Relaxed surfaces of Ca3MgTe4 (Cmmm)

Miller indices refer to the conventional cell with roughly a = 8.9 Å, b = 12.6 Å, c = 4.5 Å. A slab's termination, or an adsorbate's site, needn't be the most stable one. Unless it was free, the lattice is the bulk crystal's, which may come from another functional.

A (201) slab (12 Ca, 4 Mg and 16 Te atoms), relaxed in r2SCAN:
32
Lattice="8.8826 0 0 -0.0093 8.8826 0 0 0 24.6027" pbc="T T F"
Te 8.806 4.506 7.439
Te 4.497 8.811 7.439
Te 8.805 8.815 7.497
Ca 2.215 2.218 7.743
Ca 6.657 2.217 7.676
Te 4.494 4.499 7.659
Ca 2.21 6.659 7.676
Mg 6.663 6.67 7.916
Mg 4.414 4.419 10.609
Ca 4.438 0 10.651
Ca -0.005 4.438 10.651
Te 6.592 6.599 10.748
Ca 8.872 8.881 10.669
Te 6.607 2.27 10.766
Te 2.263 6.61 10.766
Te 2.272 2.275 10.852
Te 4.393 0.053 13.836
Te 0.049 4.393 13.836
Te 4.384 4.388 13.751
Te 0.064 0.064 13.854
Ca 6.658 6.665 13.934
Mg 2.242 2.244 13.994
Ca 6.661 2.225 13.951
Ca 2.218 6.663 13.951
Mg 8.867 8.876 16.686
Ca 4.446 0.004 16.927
Te 2.162 2.165 16.944
Ca -0.001 4.446 16.927
Ca 4.441 4.446 16.859
Te 6.724 6.731 17.106
Te 6.732 2.157 17.164
Te 2.15 6.735 17.164

A (010) slab (6 Ca, 2 Mg and 8 Te atoms), relaxed in r2SCAN with the first 8 atoms held:
16
Lattice="4.4379 0 0 0 8.8801 0 0 0 24.5182" pbc="T T F"
Te 0 4.44 10.58
Te 0 0 10.724
Ca 2.219 2.22 10.652
Ca 2.219 6.66 10.652
Mg 0 0 13.794
Te 2.219 2.102 13.794
Ca 0 4.44 13.794
Te 2.219 6.778 13.794
Te 2.219 2.354 7.426
Te 2.219 6.527 7.426
Ca 0 0 7.593
Mg 0 4.44 7.739
Te 0 0 16.906
Ca 2.219 2.214 16.856
Ca 2.219 6.666 16.856
Te 0 4.44 17.045

A (110) slab (12 Ca, 4 Mg and 16 Te atoms), relaxed in r2SCAN:
32
Lattice="7.6945 0 0 0 8.8758 0 0 0 29.5251" pbc="T T F"
Ca 6.374 6.553 7.91
Mg 2.516 0.074 8.701
Te 5.168 0.084 9.127
Te 1.335 6.591 9.19
Te 1.194 2.254 9.272
Te 5.15 4.379 9.283
Ca 3.808 2.31 11.088
Ca 3.917 6.583 11.11
Ca 7.665 0.052 11.195
Ca 7.655 4.384 11.172
Te 2.651 8.866 12.939
Te 2.611 4.457 13.001
Te 6.298 2.217 13.076
Te 6.361 6.665 13.056
Mg 5.132 8.873 14.746
Ca 1.28 2.226 14.754
Mg 5.133 4.435 14.779
Ca 1.291 6.663 14.771
Te 3.967 6.655 16.449
Te 7.654 0.02 16.524
Te 3.903 2.227 16.469
Te 7.613 4.428 16.586
Ca 2.6 4.49 18.331
Ca 6.347 2.145 18.415
Ca 6.457 6.748 18.437
Ca 2.61 8.822 18.353
Te 5.115 8.816 20.242
Te 1.235 2.153 20.335
Te 1.376 6.692 20.253
Te 5.097 4.522 20.398
Mg 0.054 4.512 20.824
Ca 3.891 2.115 21.615

A (201) slab (18 Ca, 6 Mg and 24 Te atoms), relaxed in r2SCAN with the first 16 atoms held:
48
Lattice="8.8826 0 0 -0.0093 8.8826 0 0 0 30.8803" pbc="T T F"
Te 4.379 4.384 13.788
Te 4.392 0.052 13.871
Mg 2.219 2.222 13.871
Ca 6.661 2.222 13.871
Te 0.047 4.392 13.871
Ca 2.215 6.663 13.871
Ca 6.656 6.663 13.871
Te 0.06 0.06 13.954
Te 2.162 2.164 16.926
Mg 0.002 0.002 17.01
Ca 4.443 0.002 17.01
Te 6.713 2.172 17.01
Ca -0.003 4.443 17.01
Ca 4.439 4.443 17.01
Te 2.165 6.715 17.01
Te 6.716 6.723 17.093
Te 8.811 4.51 7.44
Te 4.501 8.815 7.44
Te 8.81 8.819 7.525
Ca 2.219 2.221 7.735
Ca 6.661 2.221 7.654
Te 4.497 4.502 7.682
Ca 2.214 6.664 7.654
Mg 6.668 6.675 7.906
Ca 0.001 0.001 10.725
Ca 4.44 -0.001 10.668
Te 6.61 2.269 10.736
Ca -0.005 4.44 10.668
Mg 4.422 4.427 10.657
Te 2.262 6.612 10.736
Te 6.596 6.603 10.736
Te 2.272 2.274 10.843
Te 8.823 8.832 20.037
Te 4.499 4.504 20.144
Te 8.833 4.495 20.145
Te 4.485 8.838 20.145
Ca 2.221 2.223 20.156
Ca 6.664 2.225 20.212
Ca 2.218 6.666 20.212
Mg 6.673 6.68 20.223
Mg 4.427 4.431 22.975
Ca 0.003 0.003 23.146
Ca 4.443 0.003 23.226
Ca -0.001 4.443 23.226
Te 6.598 6.605 23.198
Te 2.285 2.287 23.355
Te 6.594 2.291 23.44
Te 2.284 6.596 23.44
